Relaxed structures from a DFT study of one N2 molecule in amorphous SiO2

They can include metastable forms, forms that only their symmetry keeps from distorting, and reference structures, such as a clean host or a free molecule. Many lattices were held, and may come from another functional. Learned potentials proposed many of the starting structures, and made any amorphous part.

A cell of the film with one added N2 (2 N, 72 O and 36 Si atoms), relaxed in r2SCAN+rVV10:
110
Lattice="11.5768 0.2785 -0.1733 0.2785 11.6497 -0.3982 -0.1733 -0.3982 12.0152" pbc="T T T"
O 3.912 11.683 -0.446
O 2.897 7.279 -0.103
O 5.182 8.794 -0.058
Si 1.289 6.985 -0.032
O 0.344 8.317 0.014
Si 5.325 3.089 0.123
Si 11.206 0.369 0.163
Si 0.284 3.037 0.607
O 10.812 10.87 0.673
O 11.447 1.807 0.848
O 4.26 4.104 0.826
Si 3.866 8.29 0.751
O 2.939 9.636 0.828
O 9.426 8.536 0.898
Si 10.889 9.276 0.902
O 1.801 3.264 1.097
O 10.893 4.371 1.139
O 5.804 2.028 1.265
O 1.089 6.297 1.401
Si 3.106 3.716 1.908
O 7.152 7.46 2.016
O 9.424 6.205 2.14
O 4.449 7.635 2.124
Si 8.755 7.662 2.116
O 11.404 9.163 2.44
Si 10.489 5.073 2.521
Si 5.13 1.761 2.739
O 3.673 2.475 2.776
O 2.77 4.957 2.892
Si 1.536 6.008 2.915
Si 5.862 7.829 2.943
O 4.888 0.207 3.132
O 6.018 9.407 3.221
O 9.868 3.926 3.424
O 0.184 5.367 3.539
O 9.129 8.433 3.508
O 1.942 7.347 3.713
O 6.117 2.5 3.774
Si 10.493 9.269 3.781
Si 5.559 10.782 3.891
O 10.039 10.76 4.153
O 5.9 6.948 4.312
O 9.392 1.694 4.539
O 6.788 11.452 4.675
Si 9.46 3.288 4.811
O 11.434 8.648 4.929
O 4.439 10.411 4.987
Si 6.468 3.26 5.146
O 7.973 3.832 5.14
Si 1.41 7.925 5.135
O 5.475 4.516 5.362
N 9.587 6.397 5.357
Si 9.645 0.41 5.472
O 2.243 9.221 5.574
Si 5.647 6.103 5.684
O 10.5 3.648 6.016
O 1.606 6.702 6.171
N 10.164 6.77 6.231
Si 3.375 10.189 6.17
O 11.007 0.625 6.315
O 6.387 2.158 6.335
O 4.27 6.663 6.326
Si 6.835 0.605 6.423
O 8.432 0.361 6.569
O 6.851 6.218 6.777
O 2.521 0.004 6.911
Si 2.874 6.356 7.103
O 2.821 4.815 7.516
Si 10.217 3.8 7.621
O 3.914 9.536 7.564
O 6.009 0.01 7.677
O 8.906 4.704 7.694
Si 10.962 1.011 7.889
O 3.25 2.325 7.954
Si 7.814 5.819 8.027
Si 2.419 0.963 8.196
O 9.985 2.285 8.174
O 10.7 11.321 8.217
O 2.746 7.314 8.401
O 7.2 9.434 8.357
O 0.856 1.218 8.508
O 11.393 4.486 8.505
O 8.559 7.175 8.521
Si 6.809 10.979 8.64
Si 3.253 3.776 8.667
Si 3.624 8.591 8.86
O 4.665 4.201 9.303
O 7.041 5.138 9.257
Si 8.156 8.518 9.308
O 5.049 8.019 9.355
Si 9.627 11.074 9.399
O 7.893 0.069 9.506
O 3.025 0.234 9.488
O 9.432 9.467 9.681
O 2.164 3.776 9.85
O 5.7 11.102 9.801
Si 0.615 4.143 10.091
O 2.849 9.289 10.101
Si 5.862 4.724 10.249
O 7.31 8.084 10.632
Si 4.121 0.299 10.655
O 0.597 5.602 10.817
Si 5.761 7.64 10.755
O 9.949 0.24 11.032
O 4.461 1.834 10.954
O 0.006 2.969 11.036
O 5.523 6.072 11.071
O 6.252 3.598 11.363
O 1.141 10.79 11.388
Si 2.602 10.132 11.48

A cell of the film with one added N2 (2 N, 72 O and 36 Si atoms), relaxed in r2SCAN+rVV10:
110
Lattice="11.4081 0.2231 0.1478 0.2229 12.0445 -0.0939 0.1478 -0.094 12.0392" pbc="T T T"
O 3.112 10.214 0.077
Si 1.762 9.324 0.189
Si 6.132 0.238 0.407
O 10.659 7.313 0.351
O 7.46 11.133 0.422
O 2.2 7.837 0.596
O 2.988 0.726 0.715
Si 7.955 9.626 0.712
O 9.571 9.748 0.666
O 8.222 3.861 0.782
Si 1.982 6.348 1.174
O 0.74 9.84 1.33
O 10.706 1.433 1.462
O 5.386 0.449 1.819
Si 10.569 6.992 1.935
Si 10.607 9.875 1.925
Si 3.808 0.734 2.111
Si 8.236 4.768 2.123
O 0.628 6.142 2.073
O 3.142 5.909 2.188
O 9.356 5.949 2.17
O 7.614 9.134 2.219
O 6.74 5.394 2.25
O 10.437 8.431 2.698
O 10.289 11.21 2.785
Si 10.137 0.795 2.859
O 3.789 2.093 2.995
O 3.609 11.525 2.964
O 8.58 1.268 3.055
O 5.732 7.639 3.223
O 8.538 3.821 3.395
Si 6.053 6.078 3.544
Si 6.695 8.91 3.531
O 5.881 10.268 3.729
Si 3.168 5.83 3.794
Si 7.879 2.448 3.938
O 6.265 2.611 3.876
O 11.123 1.34 4.034
O 4.701 5.406 4.093
Si 4.659 11.191 4.176
Si 4.788 2.099 4.311
O 2.76 7.296 4.382
O 2.256 4.687 4.492
O 4.979 0.569 4.828
O 7.114 5.955 4.756
O 7.484 8.532 4.917
O 0.317 7.203 5.322
O 3.84 10.418 5.3
Si 0.401 1.156 5.367
O 8.263 2.156 5.468
O 4.005 2.929 5.453
O 1.538 11.882 5.476
O 1.351 2.468 5.574
Si 1.825 7.719 5.636
Si 2.528 3.587 5.666
Si 7.628 7.122 5.744
O 1.672 9.294 5.93
O 9.18 6.805 6.004
Si 2.454 10.689 6.065
O 9.995 3.874 6.516
O 10.557 1.359 6.578
Si 10.611 7.19 6.601
Si 9.307 2.402 6.65
O 2.429 7.035 6.964
O 2.572 4.384 7.093
O 6.758 7.047 7.114
O 11.171 5.968 7.531
O 10.418 8.55 7.471
O 2.935 11.085 7.559
Si 10.517 4.55 7.9
Si 2.934 5.791 7.851
N 6.22 10.494 7.853
O 8.435 2.445 8.035
O 4.525 5.96 8.067
O 6.723 4.583 8.157
Si 6.111 6.091 8.27
O 1.802 1.394 8.52
N 5.659 9.808 8.524
O 11.451 3.485 8.661
O 9.215 4.806 8.833
Si 2.243 11.877 8.763
Si 7.944 3.782 8.851
Si 9.939 8.644 9.003
O 0.796 11.218 8.972
O 8.384 8.265 9.188
O 2.209 5.919 9.296
Si 1.051 2.455 9.48
O 10.161 10.079 9.674
O 6.446 6.709 9.761
O 10.824 7.573 9.819
O 2.115 3.492 10.092
O 3.097 11.804 10.113
Si 11.498 10.671 10.34
O 7.524 3.408 10.351
Si 7.726 7.447 10.431
Si 1.649 4.982 10.484
O 0.417 1.756 10.8
O 11.414 5.271 10.762
O 1.109 9.345 10.813
O 8.812 6.348 10.99
Si 10.43 6.543 10.982
O 5.365 11.651 11.316
O 9.331 1.805 11.378
Si 3.763 11.545 11.531
O 11.098 11.703 11.498
Si 8.013 2.663 11.691
O 7.471 8.49 11.662
Si 10.739 1.23 11.882
O 2.24 5.297 11.932
O 6.869 1.593 12.073

A cell of the film with one added N2 (2 N, 72 O and 36 Si atoms), relaxed in r2SCAN+rVV10:
110
Lattice="11.4081 0.2231 0.1478 0.2229 12.0445 -0.0939 0.1478 -0.094 12.0392" pbc="T T T"
O 3.111 10.214 0.079
Si 1.76 9.324 0.189
O 10.665 7.31 0.349
Si 6.134 0.233 0.406
O 7.459 11.125 0.427
O 2.199 7.837 0.595
O 2.99 0.729 0.713
Si 7.955 9.619 0.715
O 9.571 9.742 0.664
O 8.216 3.86 0.781
Si 1.983 6.347 1.172
O 0.74 9.841 1.329
O 10.706 1.434 1.46
O 5.388 0.456 1.817
Si 10.572 6.989 1.933
Si 10.606 9.873 1.923
Si 3.81 0.738 2.108
Si 8.235 4.769 2.12
O 0.63 6.139 2.072
O 6.742 5.399 2.25
O 3.144 5.907 2.185
O 9.358 5.947 2.164
O 7.619 9.129 2.223
O 10.44 8.428 2.697
O 10.286 11.209 2.781
Si 10.14 0.794 2.857
O 3.791 2.097 2.994
O 3.612 11.529 2.961
O 8.584 1.269 3.059
O 5.731 7.641 3.226
O 8.54 3.822 3.393
Si 6.054 6.081 3.544
Si 6.696 8.911 3.533
O 5.884 10.271 3.725
Si 3.168 5.827 3.791
Si 7.882 2.451 3.938
O 6.268 2.613 3.874
O 11.13 1.333 4.031
O 4.702 5.405 4.09
Si 4.661 11.193 4.172
Si 4.791 2.101 4.309
O 2.758 7.293 4.378
O 2.259 4.684 4.491
O 4.983 0.571 4.825
O 7.114 5.957 4.756
O 7.486 8.533 4.919
O 0.319 7.2 5.327
O 3.843 10.421 5.297
Si 0.405 1.152 5.366
O 8.261 2.162 5.47
O 4.01 2.929 5.453
O 1.54 11.879 5.483
O 1.355 2.464 5.57
Si 1.828 7.716 5.635
Si 2.531 3.584 5.665
Si 7.63 7.124 5.745
O 1.677 9.291 5.929
O 9.181 6.803 6.003
Si 2.46 10.686 6.067
O 9.998 3.876 6.519
O 10.558 1.359 6.573
Si 9.31 2.405 6.649
Si 10.611 7.19 6.605
O 2.437 7.031 6.959
O 2.572 4.38 7.092
O 6.761 7.047 7.115
O 11.17 5.97 7.538
O 10.412 8.552 7.47
O 2.942 11.078 7.562
Si 2.939 5.787 7.847
Si 10.521 4.549 7.904
N 6.043 0.053 8.003
O 8.439 2.441 8.035
O 4.53 5.953 8.064
O 6.73 4.581 8.152
Si 6.116 6.087 8.268
N 5.46 0.921 8.381
O 1.809 1.392 8.517
O 11.456 3.481 8.661
O 9.219 4.799 8.84
Si 2.249 11.876 8.762
Si 7.947 3.778 8.851
Si 9.933 8.651 9.002
O 0.798 11.221 8.971
O 8.378 8.274 9.192
O 2.215 5.92 9.293
Si 1.06 2.453 9.478
O 10.161 10.086 9.67
O 6.447 6.708 9.76
O 10.82 7.581 9.818
O 2.12 3.493 10.089
O 3.098 11.8 10.114
O 7.518 3.404 10.348
Si 11.498 10.674 10.337
Si 7.727 7.446 10.432
Si 1.653 4.983 10.479
O 0.428 1.753 10.8
O 11.418 5.274 10.754
O 1.109 9.348 10.812
O 8.814 6.348 10.987
Si 10.433 6.546 10.978
O 5.366 11.643 11.318
O 9.341 1.818 11.371
Si 3.763 11.545 11.532
O 11.094 11.705 11.496
Si 8.014 2.662 11.687
O 7.468 8.482 11.668
Si 10.743 1.233 11.879
O 2.24 5.298 11.929
O 6.879 1.582 12.065

A cell of the film with one added N2 (2 N, 72 O and 36 Si atoms), relaxed in r2SCAN+rVV10:
110
Lattice="11.4081 0.2231 0.1478 0.2229 12.0445 -0.0939 0.1478 -0.094 12.0392" pbc="T T T"
O 3.114 10.225 0.08
Si 1.763 9.337 0.195
N 4.592 3.612 0.292
Si 6.149 0.242 0.417
O 10.653 7.296 0.354
O 7.448 11.115 0.469
O 2.199 7.853 0.62
O 2.991 0.739 0.707
Si 7.952 9.61 0.726
O 9.569 9.742 0.661
O 8.22 3.867 0.785
Si 1.96 6.362 1.184
O 0.735 9.857 1.328
O 10.723 1.433 1.462
O 5.397 0.517 1.815
Si 10.557 6.998 1.943
Si 10.602 9.882 1.92
Si 3.813 0.763 2.102
Si 8.227 4.774 2.126
O 0.616 6.156 2.094
O 6.731 5.399 2.249
O 3.125 5.888 2.179
O 9.342 5.959 2.181
O 7.627 9.101 2.23
O 10.432 8.441 2.697
O 10.277 11.216 2.779
Si 10.138 0.8 2.855
O 3.631 11.53 2.935
O 8.582 1.281 3.044
O 3.769 2.1 3.019
O 5.721 7.64 3.234
O 8.529 3.828 3.399
Si 6.045 6.078 3.546
Si 6.696 8.904 3.537
O 5.894 10.273 3.716
Si 3.156 5.818 3.788
Si 7.876 2.451 3.937
O 6.261 2.612 3.885
O 11.121 1.339 4.035
O 4.691 5.399 4.083
Si 4.664 11.192 4.157
Si 4.783 2.099 4.322
O 2.746 7.287 4.368
O 2.252 4.678 4.499
O 4.978 0.565 4.827
O 7.104 5.952 4.758
O 7.482 8.527 4.925
O 0.309 7.198 5.324
O 3.834 10.411 5.268
Si 0.402 1.148 5.367
O 8.27 2.153 5.463
O 4.008 2.927 5.47
O 1.537 11.874 5.471
O 1.352 2.459 5.579
Si 1.82 7.714 5.628
Si 2.526 3.58 5.674
Si 7.623 7.115 5.749
O 1.675 9.289 5.927
O 9.174 6.793 6.012
Si 2.461 10.683 6.054
O 10.01 3.865 6.518
O 10.557 1.348 6.578
Si 9.311 2.398 6.648
Si 10.608 7.181 6.606
O 2.434 7.028 6.949
O 2.563 4.378 7.101
O 6.751 7.042 7.116
O 11.176 5.961 7.535
O 10.411 8.543 7.472
O 2.952 11.083 7.544
Si 2.929 5.79 7.848
Si 10.529 4.539 7.904
O 8.432 2.443 8.028
O 4.519 5.951 8.072
O 6.722 4.584 8.169
Si 6.105 6.09 8.275
O 1.841 1.401 8.518
O 11.457 3.468 8.668
Si 7.95 3.78 8.848
O 9.221 4.801 8.828
Si 2.273 11.879 8.755
Si 9.934 8.656 9.004
O 0.822 11.229 8.973
O 8.377 8.29 9.197
O 2.195 5.939 9.289
Si 1.081 2.455 9.479
O 10.178 10.094 9.656
O 6.436 6.729 9.756
O 10.813 7.586 9.828
O 2.124 3.517 10.088
O 3.129 11.798 10.103
O 7.54 3.404 10.349
Si 11.511 10.68 10.332
Si 7.717 7.458 10.43
Si 1.627 5.001 10.471
O 11.392 5.269 10.736
O 0.483 1.739 10.809
O 1.115 9.351 10.814
O 8.798 6.352 10.981
Si 10.416 6.545 10.978
O 5.378 11.653 11.332
O 9.399 1.862 11.358
Si 3.774 11.553 11.533
O 11.099 11.709 11.491
Si 8.053 2.666 11.683
N 4.965 4.39 11.679
O 7.46 8.488 11.67
Si 10.778 1.238 11.88
O 2.181 5.326 11.93
O 6.947 1.556 12.05

A cell of the film with one added N2 (2 N, 72 O and 36 Si atoms), relaxed in r2SCAN+rVV10:
110
Lattice="11.4081 0.2231 0.1478 0.2229 12.0445 -0.0939 0.1478 -0.094 12.0392" pbc="T T T"
O 3.107 10.209 0.078
Si 1.754 9.322 0.189
O 10.65 7.307 0.349
Si 6.133 0.236 0.408
O 7.463 11.131 0.424
O 2.189 7.834 0.598
O 2.99 0.719 0.723
Si 7.952 9.623 0.711
O 9.568 9.742 0.663
O 8.214 3.861 0.782
Si 1.973 6.345 1.176
O 0.735 9.841 1.33
O 10.704 1.426 1.463
O 5.393 0.454 1.822
Si 10.56 6.988 1.934
Si 10.601 9.872 1.923
Si 3.814 0.728 2.116
Si 8.227 4.767 2.124
O 0.619 6.138 2.073
O 3.133 5.906 2.189
O 9.346 5.949 2.172
O 7.61 9.13 2.217
O 6.732 5.394 2.251
O 10.433 8.428 2.697
O 10.279 11.205 2.785
Si 10.135 0.79 2.861
O 3.787 2.084 3.005
O 3.624 11.513 2.966
O 8.578 1.266 3.058
O 5.73 7.64 3.232
O 8.532 3.818 3.396
Si 6.047 6.076 3.547
Si 6.701 8.905 3.535
Si 3.161 5.827 3.796
O 5.899 10.268 3.751
Si 7.878 2.445 3.941
O 6.263 2.607 3.884
O 11.124 1.329 4.036
O 4.694 5.403 4.091
Si 4.665 11.184 4.185
Si 4.786 2.094 4.32
O 2.755 7.294 4.383
O 2.251 4.684 4.496
O 4.98 0.565 4.839
O 7.106 5.945 4.759
O 7.504 8.518 4.91
O 0.314 7.198 5.325
O 3.839 10.408 5.3
Si 0.402 1.148 5.371
O 8.263 2.151 5.47
O 4.004 2.927 5.458
O 1.544 11.879 5.482
O 1.349 2.463 5.574
Si 1.822 7.717 5.638
Si 2.524 3.583 5.669
Si 7.632 7.11 5.742
O 1.669 9.291 5.935
O 9.181 6.782 6.003
Si 2.459 10.683 6.071
O 9.995 3.863 6.521
O 10.56 1.352 6.581
Si 10.609 7.179 6.602
Si 9.306 2.39 6.655
O 2.426 7.031 6.964
N 7.987 11.351 7.005
O 2.567 4.379 7.096
O 6.762 7.046 7.113
N 6.996 10.859 7.115
O 11.172 5.96 7.534
O 10.4 8.543 7.464
O 2.942 11.078 7.564
Si 2.933 5.787 7.849
Si 10.519 4.541 7.903
O 8.429 2.437 8.037
O 4.526 5.956 8.06
O 6.725 4.584 8.157
Si 6.111 6.09 8.266
O 1.81 1.392 8.522
O 11.45 3.475 8.665
O 9.216 4.798 8.836
Si 2.25 11.874 8.765
Si 7.944 3.778 8.851
Si 9.929 8.649 8.998
O 0.8 11.219 8.973
O 8.373 8.28 9.188
O 2.212 5.92 9.297
Si 1.055 2.45 9.482
O 10.16 10.085 9.661
O 6.438 6.715 9.757
O 10.814 7.58 9.817
O 2.114 3.493 10.093
O 3.097 11.803 10.12
Si 11.494 10.672 10.335
O 7.519 3.407 10.35
Si 7.719 7.452 10.427
Si 1.645 4.983 10.481
O 0.424 1.749 10.804
O 11.41 5.274 10.753
O 1.102 9.344 10.813
O 8.804 6.351 10.98
Si 10.423 6.544 10.976
O 5.364 11.641 11.324
O 9.336 1.816 11.377
Si 3.762 11.54 11.537
O 11.087 11.701 11.494
Si 8.011 2.663 11.69
O 7.463 8.489 11.663
Si 10.739 1.229 11.882
O 2.23 5.296 11.933
O 6.872 1.588 12.067

A cell of the film with one added N2 (2 N, 72 O and 36 Si atoms), relaxed in r2SCAN+rVV10:
110
Lattice="11.4081 0.2231 0.1478 0.2229 12.0445 -0.0939 0.1478 -0.094 12.0392" pbc="T T T"
O 3.087 10.211 0.132
N 4.96 7.103 0.212
Si 1.714 9.355 0.251
Si 6.133 0.241 0.403
O 10.655 7.316 0.352
O 7.476 11.15 0.417
O 2.997 0.732 0.721
O 2.062 7.869 0.735
Si 7.962 9.634 0.67
O 9.577 9.756 0.665
O 8.192 3.872 0.759
Si 1.908 6.342 1.225
O 0.705 9.941 1.367
O 10.679 1.421 1.464
O 5.401 0.478 1.82
Si 10.525 6.994 1.934
Si 10.579 9.896 1.946
Si 3.82 0.744 2.114
Si 8.196 4.774 2.102
O 9.281 5.987 2.147
O 0.55 6.078 2.096
O 6.691 5.369 2.234
O 3.08 5.887 2.217
O 7.577 9.106 2.155
O 10.431 8.437 2.696
O 10.22 11.212 2.818
Si 10.111 0.796 2.868
O 3.787 2.095 3.009
O 3.629 11.524 2.957
O 8.56 1.284 3.059
O 5.716 7.634 3.226
O 8.528 3.834 3.372
Si 6.039 6.071 3.532
Si 6.696 8.9 3.495
O 5.896 10.264 3.718
Si 3.159 5.821 3.82
Si 7.872 2.469 3.938
O 6.258 2.63 3.893
O 11.118 1.331 4.032
O 4.694 5.396 4.096
Si 4.674 11.187 4.17
Si 4.788 2.098 4.323
O 2.782 7.297 4.398
O 2.251 4.686 4.531
O 7.133 5.95 4.716
O 4.995 0.565 4.824
O 7.525 8.524 4.859
O 0.343 7.187 5.31
O 3.85 10.418 5.293
Si 0.403 1.141 5.364
O 8.271 2.18 5.464
O 4.003 2.915 5.472
O 1.542 11.87 5.472
O 1.351 2.453 5.585
Si 1.842 7.715 5.647
Si 2.526 3.573 5.69
Si 7.652 7.121 5.697
O 1.691 9.289 5.948
O 9.199 6.805 5.989
Si 2.47 10.687 6.069
O 10.023 3.862 6.522
O 10.557 1.341 6.573
Si 9.32 2.398 6.647
Si 10.634 7.179 6.586
O 2.435 7.02 6.972
O 2.578 4.364 7.12
O 6.759 7.05 7.052
O 10.476 8.551 7.445
O 11.181 5.962 7.53
O 2.953 11.096 7.559
Si 10.54 4.54 7.907
Si 2.954 5.78 7.856
O 8.449 2.43 8.032
O 4.549 5.948 8.047
O 6.754 4.575 8.094
Si 6.14 6.082 8.209
O 1.831 1.394 8.559
O 11.479 3.482 8.673
Si 7.954 3.777 8.829
O 9.231 4.79 8.833
Si 2.263 11.87 8.776
Si 9.982 8.65 8.971
O 0.815 11.209 8.979
O 8.428 8.255 9.11
O 2.246 5.919 9.308
Si 1.07 2.458 9.507
O 6.511 6.7 9.686
O 10.174 10.081 9.654
O 10.859 7.591 9.814
O 2.126 3.499 10.131
O 3.104 11.766 10.132
O 7.503 3.416 10.323
Si 11.495 10.678 10.344
Si 7.773 7.457 10.363
Si 1.663 4.997 10.495
O 0.422 1.763 10.823
O 11.427 5.282 10.753
O 1.09 9.359 10.858
O 8.836 6.361 10.956
Si 10.451 6.559 10.971
O 5.36 11.608 11.344
O 9.327 1.836 11.364
N 4.576 7.542 11.432
O 11.061 11.718 11.479
O 7.521 8.53 11.57
Si 3.757 11.525 11.558
Si 7.994 2.673 11.666
Si 10.722 1.241 11.882
O 2.226 5.354 11.944
O 6.856 1.592 12.034

A cell of the film with one added N2 (2 N, 72 O and 36 Si atoms), relaxed in r2SCAN+rVV10:
110
Lattice="11.4081 0.2231 0.1478 0.2229 12.0445 -0.0939 0.1478 -0.094 12.0392" pbc="T T T"
O 6.716 1.631 0.104
O 3.095 10.163 0.14
Si 1.742 9.276 0.254
O 10.638 7.258 0.418
Si 6.118 0.186 0.475
O 7.441 11.077 0.492
O 2.178 7.788 0.663
O 9.552 9.692 0.733
O 2.973 0.673 0.778
O 8.201 3.816 0.846
Si 7.935 9.57 0.781
Si 1.962 6.298 1.24
O 0.721 9.795 1.393
O 10.686 1.381 1.526
O 5.369 0.402 1.885
Si 10.55 6.94 2.003
Si 10.588 9.824 1.99
O 0.609 6.089 2.139
Si 3.79 0.68 2.175
Si 8.214 4.72 2.19
O 9.335 5.9 2.241
O 6.719 5.347 2.317
O 3.122 5.856 2.252
O 7.595 9.079 2.288
O 10.422 8.38 2.765
O 10.267 11.158 2.85
Si 10.116 0.743 2.923
O 3.594 11.468 3.025
O 8.558 1.217 3.12
O 3.766 2.038 3.062
O 5.711 7.589 3.295
O 8.514 3.769 3.46
Si 6.031 6.027 3.612
Si 6.678 8.857 3.602
O 5.866 10.216 3.802
O 6.242 2.556 3.943
Si 3.146 5.776 3.858
Si 7.857 2.395 4.003
O 11.101 1.289 4.098
O 4.678 5.353 4.157
Si 4.639 11.137 4.242
Si 4.765 2.044 4.378
O 2.736 7.242 4.446
O 2.234 4.633 4.557
O 7.091 5.9 4.825
O 4.954 0.515 4.897
O 7.471 8.476 4.985
Si 0.379 1.103 5.432
O 0.296 7.141 5.391
O 3.814 10.361 5.36
O 8.243 2.106 5.533
O 3.984 2.876 5.519
O 1.514 11.828 5.538
O 1.329 2.414 5.64
Si 2.505 3.534 5.731
Si 1.803 7.665 5.7
Si 7.609 7.066 5.811
O 1.644 9.24 5.99
O 9.16 6.744 6.073
Si 2.429 10.634 6.126
O 10.535 1.304 6.642
O 9.977 3.819 6.587
Si 9.285 2.349 6.716
Si 10.591 7.131 6.671
O 2.412 6.985 7.027
O 2.549 4.332 7.158
O 6.739 6.996 7.182
O 10.395 8.494 7.536
O 11.151 5.912 7.604
O 2.91 11.029 7.62
N 6.179 10.459 7.755
Si 2.914 5.739 7.914
Si 10.499 4.493 7.971
O 8.411 2.389 8.1
O 4.506 5.906 8.131
O 6.704 4.531 8.221
Si 6.091 6.038 8.336
O 1.791 1.343 8.585
N 5.705 9.857 8.561
O 11.431 3.426 8.732
Si 2.227 11.824 8.826
Si 7.923 3.727 8.917
O 9.196 4.747 8.904
O 0.776 11.173 9.041
Si 9.918 8.592 9.069
O 8.363 8.217 9.257
O 2.189 5.87 9.359
Si 1.038 2.401 9.547
O 10.143 10.029 9.733
O 6.425 6.657 9.827
O 10.803 7.524 9.888
O 2.099 3.443 10.156
O 3.086 11.748 10.173
O 7.497 3.354 10.416
Si 11.476 10.623 10.404
Si 1.63 4.933 10.547
Si 7.705 7.395 10.498
O 11.395 5.219 10.826
O 0.412 1.697 10.869
O 1.089 9.299 10.878
Si 10.41 6.491 11.048
O 8.791 6.296 11.054
O 9.324 1.774 11.437
O 5.351 11.602 11.382
Si 3.749 11.493 11.593
O 11.066 11.653 11.561
O 7.45 8.435 11.732
Si 7.997 2.616 11.756
Si 10.723 1.181 11.946
O 2.219 5.25 11.996

A cell of the film with one added N2 (2 N, 72 O and 36 Si atoms), relaxed in r2SCAN+rVV10:
110
Lattice="11.881 -0.0598 -0.2969 -0.0683 11.3876 -0.4657 -0.3172 -0.477 11.2424" pbc="T T T"
O 8.515 9.493 -0.263
Si 2.641 0.468 -0.086
O 5.245 3.536 -0.125
Si 10.968 4.701 -0.087
Si 7.266 6.012 -0.076
Si 0.956 2.715 0.197
N 4.64 9.057 0.301
N 5.455 9.787 0.502
O 2.077 3.87 0.589
O 8.214 7.112 0.606
O 8.538 0.626 0.912
O 9.842 4.159 0.951
Si 8.814 8.545 1.003
O 11.522 10.763 1.014
O 6.765 5.105 1.156
O 0.169 5.52 1.156
Si 5.899 3.752 1.332
O 10.4 8.39 1.312
O 2.223 0.163 1.447
O 0.399 2.051 1.578
Si 1.685 5.126 1.571
O 2.565 6.487 1.591
O 1.148 8.7 1.661
O 6.696 2.404 1.757
Si 11.622 9.323 1.774
Si 0.798 0.593 2.131
Si 7.849 1.336 2.176
O 8.195 9.172 2.35
Si 9.735 3.69 2.515
O 4.847 4.129 2.505
Si 2.166 7.784 2.511
O 9.073 2.228 2.768
O 3.461 8.617 2.991
O 1.681 4.614 3.088
O 7.229 0.181 3.162
O 8.761 4.809 3.153
O 11.133 3.654 3.326
Si 7.242 10.041 3.312
O 5.888 9.146 3.444
O 11.656 9.662 3.385
O 0.881 0.692 3.729
O 4.772 6.538 3.699
Si 4.999 4.94 3.907
O 1.373 7.387 3.864
Si 4.705 8.157 3.93
Si 0.634 4.224 4.252
Si 0.378 11.032 4.426
O 6.493 4.872 4.505
Si 8.087 4.841 4.607
O 7.832 10.149 4.809
O 4.003 4.16 4.913
O 1.483 3.142 5.087
O 0.353 5.486 5.236
O 1.745 10.867 5.305
O 8.448 3.497 5.404
O 8.749 6.085 5.399
Si 1.15 6.884 5.374
O 4.506 8.347 5.538
O 11.215 0.202 5.601
Si 2.954 3.278 5.768
O 3.399 1.724 6.042
O 2.593 6.637 6.084
Si 7.893 10.964 6.193
O 8.405 1.087 6.339
O 0.292 7.932 6.263
Si 8.915 2.576 6.614
O 10.542 2.56 6.622
Si 2.389 0.658 6.749
Si 3.731 7.58 6.748
Si 11.428 1.236 6.856
Si 9.273 6.162 6.921
O 6.439 11.027 6.911
O 2.79 4.065 7.155
O 9.829 7.643 7.193
O 8.964 10.268 7.181
O 1.133 1.544 7.301
O 10.521 5.161 7.297
Si 11.408 7.993 7.393
O 2.902 8.643 7.643
O 4.776 6.799 7.713
O 8.02 5.785 7.863
O 3.087 -0.077 7.986
O 8.224 3.127 7.984
O 11.412 9.497 7.962
O 10.888 0.624 8.24
Si 10.214 10.581 8.163
O 5.846 4.461 8.346
Si 3.258 9.991 8.419
Si 7.469 4.43 8.564
Si 11.507 5.376 8.59
Si 2.513 4.106 8.729
O 0.151 6.978 8.75
O 4.833 10.038 8.761
Si 5.995 -0.196 8.903
Si 4.95 5.717 8.921
O 0.936 4.466 8.978
O 5.384 1.296 9.153
O 3.06 2.694 9.328
O 3.455 5.27 9.36
O 7.151 10.914 9.421
O 9.73 10.667 9.695
O 2.355 10.064 9.764
O 10.497 5.215 9.877
Si 4.273 1.973 10.129
O 7.753 4.543 10.155
O 5.764 6.228 10.252
O 11.263 2.885 10.452
Si 8.309 10.534 10.453
O 1.213 1.024 10.554
O 3.732 0.775 11.086
